Ta2Re7 (P-3m1)

This crystal was built from V2Mo7 (P-3m1; itself a constructed crystal) by replacing Mo by Re, then replacing V by Ta.

Structure relaxed by r2SCAN in our DFT code. Also run on that structure: the hybrid HSE06 (our DFT code). Relaxed separately: PBEsol (our DFT code) and the machine-learned potential MACE-MPA-0.

Computing times, on virtual CPUs of a shared AMD EPYC server
Method | k-points | One run
r2SCAN (our DFT code) | 8×8×4 | 42 s on 1 CPU
r2SCAN (GPAW) | 8×8×4 | not given
PBEsol (our DFT code) | 8×8×4 | 23 s on 1 CPU
rSCAN (VASP) | 8×8×4 | not given
TM (VASP) | 8×8×4 | not given
HSE06 (our DFT code) | 8×8×4 | 44 s on 6 CPUs
sX-LDA (VASP) | 8×8×4 | not given
MACE-MPA-0 | n/a | under 1 s on 1 CPU
One run is the wall time to compute the 9-atom cell from scratch, at fixed geometry with those k-points, plus any analysis of its bands, orbitals and charges, which differs between methods. sX-LDA (VASP) takes its exact exchange from every second k-point along each axis.

HSE06 tends to make a metal's bands too wide and its moments too large, so a GGA is often nearer to measurement. The density of states is a broadened average over interpolated bands, and can be 20% or more from the value at the Fermi level itself.

{"space_group": "P-3m1 (No. 164)", "abc_angstrom": [4.429, 4.429, 8.172], "angles": [90, 90, 120], "sites": [["Ta", "2d", 0.3333, 0.6667, 0.2213], ["Re", "1a", 0, 0, 0], ["Re", "2c", 0, 0, 0.3307], ["Re", "2d", 0.6667, 0.3333, 0.4575], ["Re", "2d", 0.6667, 0.3333, 0.1112]]}

Property | r2SCAN | HSE06 | PBEsol | MACE-MPA-0
Formation energy (eV/atom) | −0.024 | n/a | 0.044 | 0.027
Volume per atom (Å³) | 15.42 | n/a | 15.23 | 15.53
Bulk modulus (GPa) | n/a | n/a | 338 | 348
Density of states at E_F (states/eV per atom) | 0.70 | 0.55 | 0.76 | n/a
Shear modulus (GPa) | n/a | n/a | 138 | 100
Debye temperature from elasticity (K) | n/a | n/a | 351 | 302
Highest phonon at Γ (cm⁻¹) | n/a | n/a | 190 | 170

It has no band gap in r2SCAN, and the states at the Fermi level are mainly Re d. It has none in HSE06 or sX-LDA either.

At 0 K, PBEsol finds no imaginary vibration at the zone centre.